Relaxed structures from a DFT study of interstitial H in amorphous In-Ga-Zn oxide (In:Ga:Zn = 2:1:2)

They can include metastable forms and reference structures, such as a clean host or a free molecule. Learned potentials proposed many of the starting structures, and made any amorphous part.

A periodic cell (Ga14HIn28O91Zn28, charge -1), relaxed in r2SCAN:
162
Lattice="12.712 0 0 0 12.712 0 0 0 12.712" pbc="T T T"
In 0.501 11.891 0.329
In 8.883 5.664 0.367
O 7.977 7.552 0.403
O 10.117 0.485 0.679
O 7.826 1.921 0.684
O 9.866 3.65 0.666
O 0.344 5.578 0.687
Zn 11.74 3.792 0.756
Zn 3.599 6.341 0.81
In 1.253 8.827 0.967
O 9.76 9.884 1.034
O 7.318 11.737 0.952
O 5.147 2.088 1.084
Zn 6.126 8.284 1.23
O 5.361 6.502 1.414
Zn 3.718 11.152 1.447
O 0.053 0.713 1.639
O 2.707 4.748 1.616
O 10.425 6.618 1.592
Ga 10.662 8.443 1.621
Zn 6.456 0.618 1.706
O 7.364 4.55 1.729
O 1.8 10.842 1.832
Zn 3.754 3.138 2.022
O 4.505 9.468 2.02
Zn 8.262 10.473 2.138
In 8.731 2.962 2.355
O 12.261 9.047 2.449
O 12.574 3.482 2.538
O 1.812 7.433 2.532
In 10.967 0.111 2.558
Ga 0.918 1.935 2.722
O 4.939 12.13 2.683
In 1.024 5.356 2.782
Ga 6.122 5.569 2.773
O 6.956 9.256 2.83
O 2.693 1.775 2.863
O 9.401 11.601 3.232
O 7.229 1.661 3.34
O 5.074 4.043 3.368
In 3.474 8.397 3.477
Ga 5.679 10.554 3.471
Zn 10.452 6.282 3.564
O 9.851 8.456 3.609
O 9.968 1.6 3.685
O 9.671 4.413 3.676
Zn 1.23 10.947 3.707
Zn 3.712 0.415 3.85
Ga 0.297 8.068 3.825
O 12.366 6.369 3.977
O 12.126 11.615 3.953
O 7.242 6.33 4.11
O 4.598 6.781 4.078
Zn 8.002 8.227 4.122
Ga 5.923 2.61 4.264
In 10.649 10.232 4.448
O 0.255 1.756 4.486
O 2.045 4.617 4.458
O 1.694 9.116 4.537
In 8.347 0.217 4.553
In 11.102 3.114 4.579
Zn 3.829 5.071 4.628
O 4.517 9.777 4.689
O 6.872 11.415 4.655
O 2.312 12.16 4.839
O 4.808 1.433 5.055
In 8.324 4.96 5.385
O 12.016 8.739 5.549
Ga 1.052 0.492 5.572
Zn 1.371 3.417 5.629
O 6.792 3.534 5.567
O 10.074 6.211 5.728
In 5.821 7.1 5.788
O 9.536 11.339 5.881
O 7.335 8.662 5.976
O 9.549 3.42 6.263
O 12.232 3.658 6.258
O 4.539 5.358 6.409
Zn 1.128 8.732 6.418
O 7.66 0.644 6.531
Ga 10.954 7.605 6.54
Zn 5.676 0.672 6.626
In 3.993 10.139 6.609
In 7.464 10.769 6.567
O 1.707 1.946 6.858
O 12.619 12.653 6.876
Zn 10.635 12.322 7.041
O 7.309 5.947 7.061
O 4.623 8.186 7.132
In 5.734 3.905 7.341
O 2.069 10.153 7.341
O 5.445 11.47 7.286
Zn 8.614 2.119 7.418
In 10.696 4.733 7.418
O 9.763 8.652 7.431
O 1.668 7.351 7.627
Zn 8.056 7.692 7.607
O 4.762 2.062 7.806
In 12.397 2.12 7.853
O 10.398 1.329 8.012
In 3.697 6.526 8.02
O 11.551 6.615 8.011
Ga 3.033 1.601 8.181
O 8.195 10.566 8.513
In 0.892 11.633 8.493
O 2.848 12.526 8.488
O 7.324 3.118 8.556
O 2.528 4.898 8.665
In 0.663 5.792 8.716
O 11.019 11.348 8.713
Ga 9.917 9.882 8.803
O 12.18 3.958 8.918
Zn 2.208 8.982 9.041
O 5.352 5.126 9.116
Zn 4.604 11.8 9.127
O 9.585 4.998 9.167
O 0.142 0.805 9.509
In 7.51 5.128 9.53
O 0.526 9.855 9.518
O 8.056 7.296 9.582
O 2.662 2.352 9.82
Zn 10.185 6.912 9.753
O 3.388 7.605 9.823
Zn 6.606 1.894 9.948
Zn 7.618 11.784 9.877
O 5.997 0.057 10.017
In 10.816 0.352 9.991
O 3.706 10.255 9.96
In 3.828 4.076 10.144
O 10.525 8.869 10.245
Zn 10.882 4.043 10.502
O 0.384 6.637 10.611
O 8.971 0.143 10.901
O 10.647 2.215 11.034
H 7.877 2.378 11.008
Ga 12.156 9.658 11.049
In 1.05 1.907 11.073
O 5.158 2.723 11.136
Zn 2.181 6.863 11.119
Zn 4.207 8.723 11.17
In 7.714 8.404 11.302
O 7.931 10.437 11.298
Zn 2.74 11.17 11.275
O 10.515 5.828 11.495
O 7.459 4.935 11.613
O 3.035 5.203 11.714
O 11.534 11.387 11.668
O 1.907 0.126 11.789
O 0.157 3.591 11.846
O 1.181 10.155 12.037
O 5.801 9.029 12.082
In 3.971 1.248 12.211
Ga 9.265 1.761 12.196
Ga 12.061 6.547 12.166
Zn 6.16 10.99 12.304
In 9.419 11.444 12.447
O 4.358 11.876 12.431
O 2.868 7.914 12.617
O 12.043 8.359 12.582
O 2.421 2.556 12.703
In 6.522 3.41 12.681
Ga 1.735 4.302 12.707

A periodic cell (Ga14HIn28O91Zn28, charge -1), relaxed in HSE06:
162
Lattice="12.712 0 0 0 12.712 0 0 0 12.712" pbc="T T T"
In 0.512 11.89 0.321
In 8.892 5.655 0.366
O 7.945 7.511 0.386
O 10.147 0.421 0.684
O 7.874 1.905 0.698
O 9.882 3.674 0.699
O 0.346 5.581 0.666
Zn 11.754 3.811 0.751
Zn 3.603 6.345 0.802
In 1.245 8.824 0.94
O 9.727 9.849 1.035
O 7.305 11.752 0.954
O 5.176 2.111 1.082
Zn 6.111 8.289 1.243
O 5.341 6.518 1.473
Zn 3.71 11.149 1.461
O 2.711 4.752 1.6
O 10.366 6.628 1.649
Zn 6.45 0.62 1.727
O 0.058 0.67 1.667
O 7.371 4.527 1.705
Ga 10.577 8.443 1.757
O 1.785 10.828 1.823
Zn 3.769 3.157 2.04
O 4.494 9.469 2.035
Zn 8.251 10.51 2.136
In 8.736 2.965 2.352
O 12.242 9.026 2.424
O 12.627 3.489 2.496
O 1.81 7.447 2.514
In 10.968 0.098 2.575
Ga 0.915 1.933 2.707
Ga 6.157 5.534 2.749
O 4.931 12.131 2.695
O 2.691 1.779 2.833
In 1.045 5.357 2.769
O 6.949 9.278 2.83
O 7.237 1.675 3.349
O 9.399 11.608 3.253
O 5.088 4.054 3.384
In 3.458 8.41 3.481
Ga 5.665 10.557 3.48
Zn 10.483 6.193 3.579
O 9.827 8.516 3.638
O 9.963 1.58 3.689
O 9.659 4.363 3.708
Zn 1.218 10.95 3.697
Ga 0.294 8.071 3.798
Zn 3.7 0.432 3.852
O 12.389 6.367 3.959
O 12.109 11.607 3.966
O 7.228 6.318 4.105
O 4.554 6.826 4.147
Zn 7.973 8.231 4.121
Ga 5.936 2.622 4.278
O 2.058 4.607 4.441
O 0.233 1.768 4.473
O 1.675 9.114 4.521
In 10.639 10.253 4.49
In 8.331 0.212 4.55
In 11.047 3.065 4.639
Zn 3.831 5.096 4.645
O 4.48 9.809 4.684
O 6.872 11.41 4.663
O 2.276 12.192 4.808
O 4.82 1.438 5.044
In 8.312 4.97 5.401
O 12.005 8.738 5.543
Ga 1.025 0.503 5.562
Zn 1.329 3.412 5.586
O 6.79 3.545 5.585
O 10.07 6.205 5.698
In 5.821 7.088 5.799
O 9.529 11.342 5.903
O 7.32 8.664 5.979
O 9.537 3.442 6.29
O 12.209 3.637 6.261
O 4.546 5.355 6.434
Zn 1.128 8.752 6.408
O 7.666 0.658 6.513
Ga 10.948 7.594 6.518
Zn 5.68 0.665 6.612
In 4.022 10.108 6.617
In 7.463 10.761 6.565
O 1.69 1.949 6.842
O 12.625 12.647 6.884
O 7.308 5.963 7.053
Zn 10.639 12.326 7.059
O 4.654 8.182 7.151
O 2.098 10.167 7.324
O 5.448 11.46 7.272
Zn 8.604 2.124 7.423
In 5.734 3.906 7.356
In 10.695 4.735 7.432
O 9.767 8.622 7.442
O 1.681 7.367 7.614
Zn 8.038 7.706 7.627
O 4.759 2.065 7.79
In 12.41 2.13 7.867
O 10.411 1.346 8.01
In 3.698 6.541 8.018
O 11.576 6.592 7.957
Ga 3.028 1.621 8.155
O 8.189 10.536 8.502
In 0.927 11.654 8.481
O 2.851 12.554 8.5
O 7.32 3.121 8.567
O 2.539 4.935 8.671
In 0.674 5.8 8.683
O 10.982 11.36 8.731
Ga 9.917 9.872 8.796
O 12.176 3.964 8.906
Zn 2.222 9.001 9.027
O 5.365 5.107 9.132
Zn 4.609 11.797 9.109
O 9.584 5.027 9.168
O 0.134 0.814 9.512
In 7.513 5.12 9.546
O 0.546 9.897 9.503
O 8.033 7.296 9.606
O 2.62 2.407 9.758
Zn 10.168 6.922 9.772
O 3.401 7.622 9.81
Zn 6.556 1.876 9.929
Zn 7.643 11.757 9.886
O 6.021 0.023 9.993
In 10.812 0.375 9.973
O 3.709 10.272 9.964
In 3.823 4.079 10.141
O 10.557 8.864 10.219
Zn 10.891 4.048 10.508
O 0.413 6.601 10.575
O 8.999 0.12 10.919
O 10.606 2.219 11.037
H 7.79 2.342 11.037
Ga 12.19 9.658 11.034
In 1.079 1.916 11.054
O 5.117 2.7 11.133
Zn 2.208 6.85 11.095
Zn 4.197 8.74 11.174
In 7.686 8.397 11.317
O 7.96 10.416 11.307
Zn 2.753 11.2 11.279
O 10.532 5.836 11.51
O 7.481 4.91 11.612
O 3.041 5.194 11.708
O 11.557 11.364 11.68
O 1.899 0.15 11.794
O 0.165 3.574 11.837
O 1.217 10.177 12.031
Ga 12.097 6.559 12.125
O 5.798 9.048 12.087
Ga 9.294 1.686 12.225
In 3.971 1.259 12.262
Zn 6.164 11.003 12.313
In 9.475 11.388 12.425
O 4.351 11.902 12.449
O 12.126 8.357 12.511
In 6.573 3.349 12.624
O 2.867 7.91 12.602
O 2.43 2.566 12.678
Ga 1.735 4.304 12.699

A periodic cell (Ga14HIn28O91Zn28, charge -1), relaxed in r2SCAN:
162
Lattice="12.712 0 0 0 12.712 0 0 0 12.712" pbc="T T T"
O 11.995 8.385 0.025
O 7.428 7.512 0.134
O 2.943 7.661 0.137
In 8.796 5.834 0.27
In 0.623 11.893 0.28
H 3.604 8.373 0.44
O 7.846 2.043 0.624
O 0.252 5.563 0.653
O 10.181 0.437 0.76
O 9.961 3.572 0.825
Zn 3.966 6.027 0.786
Zn 11.793 3.871 0.855
In 1.179 8.796 1.039
O 9.648 9.847 1.044
O 5.177 2.001 1.133
O 7.381 11.847 1.063
Zn 6.174 8.279 1.371
O 2.629 4.72 1.501
O 4.381 9.225 1.529
Zn 3.784 11.075 1.467
O 10.166 6.724 1.609
Ga 10.685 8.495 1.607
O 0.157 0.641 1.689
Zn 6.559 0.734 1.729
O 7.411 4.704 1.72
Zn 3.727 3.12 1.828
O 1.844 10.781 1.78
O 5.116 6.772 2.163
Zn 8.303 10.561 2.226
In 8.691 3.085 2.444
O 1.755 7.434 2.562
O 12.201 9.114 2.572
In 11.078 0.193 2.655
O 12.574 3.529 2.65
O 4.894 12.099 2.701
O 2.676 1.804 2.758
Ga 0.904 1.972 2.794
In 1.076 5.34 2.827
Ga 6.231 5.522 2.871
O 6.894 9.385 2.892
In 3.613 8.272 3.312
O 9.546 11.625 3.296
O 7.248 1.738 3.375
O 5.081 4.094 3.387
Zn 10.381 6.38 3.602
Ga 5.784 10.758 3.618
O 9.949 1.675 3.689
O 9.641 4.501 3.741
O 9.769 8.488 3.686
Zn 1.384 10.827 3.653
Zn 3.625 0.49 3.837
O 12.316 6.37 3.909
Ga 0.321 8.047 3.865
O 12.262 11.594 4.149
Zn 7.937 8.298 4.22
Ga 5.904 2.655 4.299
O 7.149 6.381 4.267
O 12.677 1.584 4.362
O 2.074 4.533 4.476
O 1.751 9.092 4.506
O 4.478 9.842 4.505
In 10.686 10.205 4.521
In 8.479 0.314 4.61
In 11.168 3.2 4.578
Zn 3.841 5.097 4.674
O 6.995 11.526 4.727
O 4.122 7.017 4.801
O 2.24 12.198 4.752
O 4.826 1.411 5.021
Ga 0.616 0.128 5.246
In 8.352 4.984 5.49
O 12.019 8.73 5.549
O 6.797 3.552 5.611
O 10.103 6.242 5.803
O 9.595 11.379 5.933
In 5.841 7.084 5.998
O 7.303 8.707 6.062
Zn 1.566 3.98 6.207
O 9.583 3.431 6.273
O 12.274 3.729 6.267
Zn 1.105 8.936 6.37
Zn 5.741 0.611 6.521
O 4.604 5.262 6.502
In 4.002 10.098 6.476
O 7.733 0.646 6.585
Ga 11.021 7.603 6.628
In 7.555 10.812 6.643
O 12.633 0.002 6.911
O 1.759 2.13 6.937
Zn 10.663 12.377 7.12
O 7.343 5.966 7.157
O 5.459 11.433 7.178
O 2.114 10.314 7.25
In 5.792 3.86 7.445
In 10.775 4.725 7.447
O 4.691 8.278 7.414
O 9.83 8.726 7.416
Zn 8.708 2.138 7.474
O 1.495 7.561 7.631
In 3.363 6.516 7.677
Zn 8.142 7.735 7.681
O 4.92 1.935 7.835
In 12.541 2.177 7.838
O 2.099 4.882 7.865
O 10.492 1.414 8.039
Ga 3.088 1.739 8.135
O 11.541 6.632 8.131
In 1.015 11.787 8.49
O 7.397 2.999 8.648
O 8.201 10.418 8.581
O 2.903 12.684 8.614
Ga 9.995 9.897 8.845
O 10.986 11.423 8.782
O 12.188 3.972 9.043
In 0.642 5.835 8.954
Zn 2.117 8.992 8.969
Zn 4.585 11.765 8.997
O 9.588 4.946 9.123
O 5.423 4.949 9.243
Zn 6.253 1.685 9.513
Zn 4.906 8.588 9.55
O 0.598 10.049 9.516
O 0.16 0.863 9.572
In 7.558 5.1 9.557
O 8.209 7.248 9.61
O 3.33 7.454 9.586
O 2.798 2.619 9.711
O 3.717 10.171 9.733
Zn 10.194 6.959 9.787
Zn 7.642 11.625 9.935
In 10.794 0.467 10.004
O 5.992 12.566 10.014
O 10.665 8.916 10.26
Zn 10.738 4.052 10.477
In 4.064 4.085 10.611
O 0.425 7.076 10.647
O 8.993 12.667 10.864
In 1.314 1.914 10.989
O 10.406 2.271 11.031
In 6.992 8.359 10.973
Ga 12.252 9.68 11.025
O 5.389 2.4 11.092
O 2.287 5.124 11.08
Zn 2.358 7.052 11.133
Zn 2.878 10.961 11.24
O 10.557 5.868 11.497
O 7.684 10.315 11.487
O 7.867 4.614 11.565
O 2.088 0.064 11.756
O 11.638 11.344 11.787
O 1.301 10.005 12.029
O 0.187 3.253 12.093
Ga 12.097 6.627 12.128
In 4.12 1.11 12.21
Zn 6.261 11.274 12.312
O 4.934 4.883 12.371
In 9.461 11.401 12.44
O 4.423 11.721 12.415
O 2.778 2.701 12.452
Ga 9.533 1.931 12.576
Ga 1.662 4.31 12.609
In 6.449 3.495 12.675

A periodic cell (Ga14HIn28O91Zn28, charge -1), relaxed in HSE06:
162
Lattice="12.712 0 0 0 12.712 0 0 0 12.712" pbc="T T T"
O 12.011 8.35 0.018
O 7.413 7.53 0.124
O 2.945 7.648 0.128
In 8.768 5.875 0.268
In 0.627 11.882 0.289
H 3.596 8.349 0.445
O 7.859 2.045 0.632
O 0.252 5.539 0.646
O 10.177 0.406 0.754
Zn 3.96 6.008 0.791
O 9.998 3.507 0.857
Zn 11.819 3.844 0.86
In 1.185 8.781 1.025
O 9.655 9.845 1.033
O 5.186 1.994 1.148
O 7.36 11.849 1.066
Zn 6.161 8.272 1.39
O 2.623 4.707 1.515
O 4.359 9.204 1.547
Zn 3.793 11.058 1.465
O 10.13 6.742 1.604
Ga 10.706 8.492 1.562
O 0.141 0.612 1.708
Zn 6.576 0.744 1.743
O 7.432 4.708 1.729
Zn 3.72 3.103 1.836
O 1.835 10.768 1.756
O 5.124 6.753 2.157
Zn 8.301 10.563 2.204
In 8.702 3.09 2.447
O 12.2 9.104 2.545
In 11.053 0.187 2.649
O 1.755 7.432 2.552
O 12.593 3.521 2.662
O 4.872 12.076 2.72
O 2.66 1.808 2.779
Ga 0.89 1.95 2.804
In 1.079 5.333 2.835
Ga 6.238 5.516 2.873
O 6.891 9.392 2.891
In 3.598 8.268 3.323
O 9.532 11.627 3.297
O 7.263 1.754 3.387
O 5.098 4.094 3.407
Zn 10.375 6.379 3.589
Ga 5.776 10.75 3.628
Zn 1.365 10.825 3.626
O 9.946 1.662 3.696
O 9.643 4.49 3.749
O 9.76 8.494 3.712
Ga 0.308 8.048 3.843
Zn 3.617 0.492 3.85
O 12.312 6.374 3.881
O 12.232 11.579 4.14
Zn 7.925 8.301 4.225
Ga 5.918 2.658 4.316
O 7.151 6.376 4.268
O 12.658 1.577 4.367
O 2.076 4.582 4.497
O 1.734 9.088 4.483
O 4.472 9.832 4.514
In 10.662 10.205 4.517
In 8.47 0.305 4.605
In 11.153 3.186 4.582
Zn 3.857 5.095 4.688
O 6.995 11.517 4.729
O 2.201 12.204 4.72
O 4.152 7.014 4.787
O 4.841 1.406 5.017
Ga 0.579 0.104 5.227
In 8.345 4.99 5.49
O 12.009 8.734 5.537
O 6.786 3.571 5.63
O 10.095 6.237 5.798
O 9.594 11.376 5.931
In 5.84 7.082 6.004
O 7.287 8.711 6.07
Zn 1.542 3.989 6.206
O 9.572 3.447 6.272
O 12.25 3.722 6.261
Zn 1.096 8.978 6.348
Zn 5.745 0.621 6.529
O 4.595 5.283 6.537
In 4.023 10.093 6.48
O 7.739 0.655 6.564
Ga 11.005 7.607 6.604
In 7.555 10.805 6.635
O 12.644 12.709 6.91
O 1.753 2.162 6.979
O 7.335 5.976 7.144
Zn 10.674 12.37 7.119
O 2.134 10.34 7.227
O 5.463 11.433 7.173
In 10.76 4.73 7.438
O 4.677 8.276 7.397
O 9.828 8.715 7.424
Zn 8.7 2.147 7.46
In 5.801 3.887 7.464
O 1.477 7.597 7.609
In 3.327 6.551 7.651
Zn 8.134 7.733 7.691
O 4.92 1.964 7.835
In 12.538 2.195 7.842
O 2.069 4.928 7.85
O 10.5 1.424 8.02
O 11.523 6.633 8.103
Ga 3.095 1.77 8.155
In 1.048 11.821 8.474
O 2.915 0.003 8.628
O 8.207 10.419 8.561
O 7.401 3.002 8.651
Ga 9.999 9.901 8.835
O 10.966 11.437 8.79
In 0.608 5.863 8.906
Zn 2.116 9.021 8.944
O 12.169 3.99 9.021
Zn 4.597 11.775 8.995
O 9.579 4.953 9.113
O 5.462 4.924 9.285
Zn 6.246 1.697 9.522
O 0.617 10.102 9.507
O 0.159 0.883 9.568
In 7.572 5.09 9.587
O 8.206 7.243 9.626
O 3.306 7.468 9.56
Zn 4.89 8.59 9.557
O 2.813 2.639 9.736
O 3.716 10.188 9.727
Zn 10.191 6.967 9.793
Zn 7.666 11.623 9.925
In 10.788 0.5 9.972
O 6.019 12.564 10
O 10.698 8.927 10.242
Zn 10.723 4.052 10.465
In 4.098 4.075 10.645
O 0.434 7.02 10.633
O 9.031 12.644 10.856
In 1.337 1.901 10.99
O 10.388 2.271 11.03
In 6.992 8.373 10.969
Ga 12.271 9.706 11.007
O 5.398 2.382 11.121
O 2.357 5.115 11.143
Zn 2.367 7.029 11.116
Zn 2.869 10.964 11.238
O 10.55 5.87 11.499
O 7.693 10.319 11.48
O 7.876 4.619 11.591
O 2.07 0.056 11.766
O 11.657 11.321 11.821
O 1.3 9.982 12.02
O 0.214 3.228 12.092
Ga 12.106 6.598 12.116
In 4.128 1.11 12.242
Zn 6.274 11.309 12.287
O 4.956 4.847 12.411
In 9.491 11.382 12.419
O 4.421 11.736 12.414
O 2.783 2.668 12.479
Ga 9.549 1.913 12.591
Ga 1.674 4.288 12.622
In 6.469 3.483 12.692

A periodic cell (Ga14In28O91Zn28), relaxed in r2SCAN:
161
Lattice="12.712 0 0 0 12.712 0 0 0 12.712" pbc="T T T"
In 6.442 3.473 0.08
O 7.563 7.386 0.233
In 8.882 5.633 0.393
In 0.582 11.915 0.359
O 7.859 2.03 0.727
O 0.288 5.538 0.683
Zn 3.917 6.205 0.713
O 9.517 9.596 0.71
O 10.165 0.479 0.795
O 9.998 3.584 0.908
Zn 11.864 3.824 0.896
In 1.29 8.754 0.93
O 7.382 11.814 0.946
O 5.182 2.053 1.28
Zn 6.202 8.217 1.362
O 2.669 4.712 1.52
Zn 3.765 11.074 1.491
O 0.121 0.77 1.645
O 10.298 6.621 1.61
Ga 10.629 8.435 1.648
Zn 6.552 0.668 1.784
O 7.427 4.669 1.825
O 1.855 10.827 1.797
O 4.647 9.404 1.855
Zn 3.806 3.232 2.096
Zn 8.3 10.45 2.082
O 5.092 6.774 2.217
O 12.24 9.049 2.372
In 8.706 3.046 2.546
O 1.806 7.466 2.583
In 11.09 0.169 2.666
O 2.723 1.709 2.668
O 12.588 3.511 2.72
O 4.981 12.114 2.687
Ga 0.951 1.961 2.837
In 1.122 5.371 2.845
Ga 6.235 5.54 2.926
O 7.044 9.258 2.875
O 9.46 11.575 3.14
In 3.624 8.261 3.349
O 7.255 1.707 3.443
Ga 5.782 10.577 3.432
O 5.129 4.084 3.479
O 9.764 8.452 3.542
Zn 10.485 6.329 3.643
Zn 1.255 11.027 3.637
Zn 3.772 0.491 3.788
O 9.98 1.619 3.751
O 9.652 4.486 3.817
Ga 0.35 8.154 3.81
O 12.413 6.43 3.946
O 12.149 11.566 3.933
Zn 7.963 8.217 4.269
Ga 5.976 2.655 4.415
O 2.162 4.336 4.369
O 7.079 6.367 4.383
O 1.756 9.289 4.444
In 10.599 10.229 4.419
O 0.187 1.534 4.468
In 8.432 0.205 4.585
In 11.166 3.135 4.62
O 4.625 9.711 4.551
O 6.929 11.434 4.642
Zn 3.888 4.983 4.781
O 3.834 6.941 4.912
O 2.467 12.131 4.926
O 4.779 1.491 5.091
O 11.932 8.898 5.352
Ga 1.175 0.527 5.641
In 8.388 5.03 5.61
O 6.818 3.574 5.737
O 10.282 6.231 5.861
O 9.541 11.391 5.856
Zn 1.49 3.827 6.045
In 5.718 7.144 6.142
O 7.297 8.649 6.117
Zn 0.943 9.389 6.24
In 3.746 10.487 6.183
O 12.278 3.549 6.316
O 9.619 3.462 6.354
O 7.665 0.623 6.558
Zn 5.7 0.69 6.606
O 4.564 5.325 6.61
Ga 11.387 7.563 6.621
In 7.409 10.789 6.574
O 1.783 1.927 6.84
O 0.782 7.586 6.889
O 0.012 12.599 6.93
In 2.796 6.752 6.981
Zn 10.717 12.282 7.026
O 4.24 8.421 7.14
O 5.319 11.508 7.166
O 7.349 6.017 7.253
Zn 8.664 2.126 7.44
O 10.03 8.629 7.418
O 2.09 10.323 7.422
In 10.917 4.743 7.482
O 1.898 4.973 7.523
In 5.746 3.909 7.551
Zn 8.292 7.714 7.685
In 12.446 1.986 7.848
O 10.431 1.282 8.006
O 4.834 1.96 7.96
Ga 3.029 1.69 8.232
O 11.582 6.621 8.298
O 8.232 10.372 8.443
O 7.38 2.948 8.679
O 11.052 11.373 8.738
In 0.87 11.565 8.674
Zn 3.475 9.006 8.832
Ga 10.022 9.867 8.763
O 2.788 12.679 8.829
Zn 0.494 7.834 8.88
Zn 4.577 11.804 9.042
O 12.165 3.714 9.085
O 9.596 4.843 9.11
O 2.509 7.379 9.098
In 1.157 4.878 9.413
O 5.492 4.874 9.41
O 2.439 2.894 9.524
O 0.271 9.675 9.527
O 0.114 0.736 9.629
Zn 6.314 1.66 9.631
In 7.584 5.082 9.659
Zn 10.22 6.749 9.702
O 8.257 7.237 9.713
Zn 7.663 11.554 9.792
In 10.733 0.414 10.003
O 3.99 10.265 10.048
O 6.05 12.522 10.06
O 10.331 9.015 10.427
Zn 10.679 3.987 10.511
O 0.381 6.612 10.54
In 4.162 3.998 10.759
O 8.93 12.633 10.796
In 1.262 1.857 11.008
Zn 2.376 7.167 10.981
O 10.416 2.215 11.089
O 2.443 5.156 11.092
O 5.361 2.293 11.208
Ga 12.093 9.701 11.178
Zn 2.866 11.001 11.337
In 8.435 8.486 11.444
O 7.599 10.325 11.386
O 10.507 5.821 11.525
O 7.924 4.468 11.638
O 11.541 11.389 11.849
O 2.059 0.125 11.877
O 0.218 3.357 12.008
O 1.226 10.141 12.014
Ga 12.104 6.527 12.109
Zn 6.192 11.366 12.113
O 2.8 2.772 12.262
In 4.04 1.133 12.476
O 4.956 4.886 12.513
In 9.356 11.53 12.494
O 4.393 11.786 12.495
Ga 9.526 1.984 12.638
Ga 1.722 4.344 12.642
O 12.054 8.325 12.559
O 2.833 7.648 12.7
